Relaxed surfaces of Y3N2 (R-3m)

Miller indices refer to the conventional cell with roughly a = 3.5 Å, c = 26.4 Å. A slab's termination, or an adsorbate's site, needn't be the most stable one. Unless it was free, the lattice is the bulk crystal's, which may come from another functional.

A (0 1 -1 11) slab (12 N and 18 Y atoms), relaxed in r2SCAN+D4:
30
Lattice="3.4852 0 0 1.7426 14.0928 0 0 0 26.4226" pbc="T T F"
Y 3.485 3.863 7.75
N 1.743 5.313 8.194
Y 3.485 6.965 8.731
N 1.743 8.678 9.148
Y 3.485 10.181 9.426
Y 1.743 1.361 9.509
N 3.485 2.933 9.87
Y 1.743 4.625 10.512
N 3.485 6.298 10.94
Y 1.743 7.922 11.417
Y 1.743 13.075 11.368
N 1.743 0.569 11.726
Y 3.485 2.234 12.297
N 1.743 3.912 12.826
Y 3.485 10.701 13.17
Y 3.485 5.505 13.253
N 1.743 12.294 13.597
Y 3.485 13.972 14.126
N 3.485 1.544 14.696
Y 1.743 8.284 15.005
Y 1.743 3.13 15.054
N 3.485 9.908 15.483
Y 1.743 11.581 15.911
N 3.485 13.273 16.552
Y 3.485 0.752 16.914
Y 3.485 6.025 16.997
N 1.743 7.527 17.275
Y 3.485 9.241 17.692
N 1.743 10.892 18.229
Y 3.485 12.342 18.673
